Relaxed crystal structures

RhBi2 (P21/c), relaxed in PBE:
{"group": "P2_1/c", "cell": {"a": 7.011, "b": 6.92, "c": 7.058, "beta": 117.2}, "sites": [["Rh", "4e", 0.2272, -0.0014, 0.2119], ["Bi", "4e", 0.1528, 0.1424, 0.8266], ["Bi", "4e", 0.355, 0.6419, 0.1274]]}

BiRhTe (P213), relaxed in PBE:
{"group": "P2_13", "cell": {"a": 6.606}, "sites": [["Rh", "4a", -0.0071, -0.0071, -0.0071], ["Bi", "4a", 0.6321, 0.6321, 0.6321], ["Te", "4a", 0.373, 0.373, 0.373]]}

RhBi3 (Pnma), relaxed in PBE:
{"group": "Pnma", "cell": {"a": 8.981, "b": 4.313, "c": 11.608}, "sites": [["Rh", "4c", 0.1008, 0.25, 0.5208], ["Bi", "4c", 0.3028, 0.25, 0.8881], ["Bi", "4c", 0.396, 0.25, 0.5923], ["Bi", "4c", 0.4026, 0.25, 0.1771]]}

RhBi3 (Im-3), relaxed in PBE:
{"group": "Im-3", "cell": {"a": 9.787}, "sites": [["Rh", "8c", 0.25, 0.25, 0.25], ["Bi", "24g", 0, 0.3362, 0.1582]]}

Rh2Bi3Sb3 (R-3), relaxed in PBE:
{"group": "R-3", "cell": {"a": 13.541, "c": 8.311}, "sites": [["Rh", "3b", 0, 0, 0.5], ["Rh", "9d", 0.5, 0, 0.5], ["Sb", "18f", 0.1657, -0.0036, 0.33], ["Bi", "18f", 0.063, -0.215, 0.1266]]}

ZrRhBi (F-43m), relaxed in PBE:
{"group": "F-43m", "cell": {"a": 6.442}, "sites": [["Zr", "4a", 0, 0, 0], ["Rh", "4c", 0.25, 0.25, 0.25], ["Bi", "4b", 0.5, 0.5, 0.5]]}

HfRhBi (F-43m), relaxed in PBE:
{"group": "F-43m", "cell": {"a": 6.426}, "sites": [["Hf", "4a", 0, 0, 0], ["Rh", "4c", 0.25, 0.25, 0.25], ["Bi", "4b", 0.5, 0.5, 0.5]]}

Hf3Rh2IrBi3 (I-4m2), relaxed in PBE:
{"group": "I-4m2", "cell": {"a": 4.552, "c": 19.326}, "sites": [["Ir", "2a", 0, 0, 0], ["Rh", "4e", 0, 0, 0.3332], ["Hf", "2d", 0, 0.5, 0.75], ["Hf", "4f", 0, 0.5, 0.0826], ["Bi", "2c", 0, 0.5, 0.25], ["Bi", "4f", 0, 0.5, 0.915]]}

Hf3Rh2IrBi3 (P3m1), relaxed in PBE:
{"group": "P3m1", "cell": {"a": 4.554, "c": 11.147}, "sites": [["Ir", "1a", 0, 0, 0], ["Rh", "1c", "2/3", "1/3", 0.335], ["Rh", "1b", "1/3", "2/3", 0.6672], ["Bi", "1a", 0, 0, 0.2528], ["Bi", "1c", "2/3", "1/3", 0.5843], ["Bi", "1b", "1/3", "2/3", 0.9154], ["Hf", "1a", 0, 0, 0.7505], ["Hf", "1c", "2/3", "1/3", 0.0841], ["Hf", "1b", "1/3", "2/3", 0.4177]]}

BiRhTe (Pca21), relaxed in PBE:
{"group": "Pca2_1", "cell": {"a": 6.609, "b": 6.598, "c": 6.612}, "sites": [["Rh", "4a", 0.993, 0.2589, 0.007], ["Bi", "4a", 0.6333, 0.8796, 0.6376], ["Te", "4a", 0.3743, 0.6227, 0.378]]}
